Relaxed structures: InTaOBr4

Sheets with different numbers of (100) layers were taken from layered InTaOBr4, stacked as in the bulk. Indices refer to the conventional cell of the ordered crystal (C2). Each sheet stands free in vacuum, and its atoms and in-plane lattice relaxed.

InTaOBr4 (C2), relaxed in rVV10:
{"group": "C2", "cell": {"a": 13.144, "b": 3.898, "c": 7.801, "beta": 107.93}, "sites": [["Br", "4c", 0.143, 0.4943, 0.3356], ["Br", "4c", 0.1481, 0.4943, 0.8093], ["In", "2a", 0, 0.996, 0], ["O", "2b", 0, 0.9955, 0.5], ["Ta", "2b", 0, 0.4996, 0.5]]}

A sheet of InTaOBr4 (C2), 1 layer, relaxed in rVV10:
7
Lattice="7.7741 0 0 0 3.895 0 0 0 16.7048" pbc="T T F"
Br 2.058 1.93 6.523
Br 5.716 1.93 6.523
Ta 3.887 1.93 8.352
In 0 3.877 8.352
O 3.887 3.877 8.352
Br 2.058 1.93 10.182
Br 5.716 1.93 10.182

A sheet of InTaOBr4 (C2), 2 layers, relaxed in rVV10:
14
Lattice="7.7855 0 0 0 3.8959 0 0 0 22.9572" pbc="T T F"
Br 2.063 1.929 6.52
Br 5.729 1.929 6.499
Ta 3.912 1.936 8.325
O 3.899 3.878 8.345
In 0.022 3.879 8.385
Br 5.754 1.929 10.138
Br 2.087 1.929 10.183
Br 4.051 3.877 12.819
Br 7.717 3.877 12.774
In 1.997 1.931 14.572
O 5.906 1.93 14.612
Ta 5.893 3.883 14.632
Br 7.742 3.877 16.437
Br 4.076 3.877 16.458

A sheet of InTaOBr4 (C2), 4 layers, relaxed in rVV10:
28
Lattice="7.7937 0 0 0 3.8967 0 0 0 35.462" pbc="T T F"
Br 2.077 1.931 6.516
Br 5.745 1.931 6.495
Ta 3.927 1.93 8.319
O 3.914 3.879 8.34
In 0.033 3.879 8.385
Br 5.768 1.931 10.133
Br 2.102 1.931 10.178
Br 4.063 3.879 12.812
Br 7.739 3.879 12.751
In 2.026 1.931 14.603
O 5.923 1.931 14.601
Ta 5.923 3.878 14.601
Br 7.782 3.879 16.392
Br 4.109 3.879 16.454
Br 1.955 1.931 19.008
Br 6.077 1.931 19.07
Ta 0.142 1.93 20.861
O 0.142 3.879 20.861
In 4.039 3.879 20.859
Br 2.002 1.931 22.651
Br 6.12 1.931 22.711
Br 0.297 3.879 25.329
Br 3.962 3.879 25.284
O 2.151 1.931 27.122
In 6.031 1.93 27.078
Ta 2.138 3.878 27.143
Br 3.988 3.879 28.946
Br 0.32 3.879 28.967
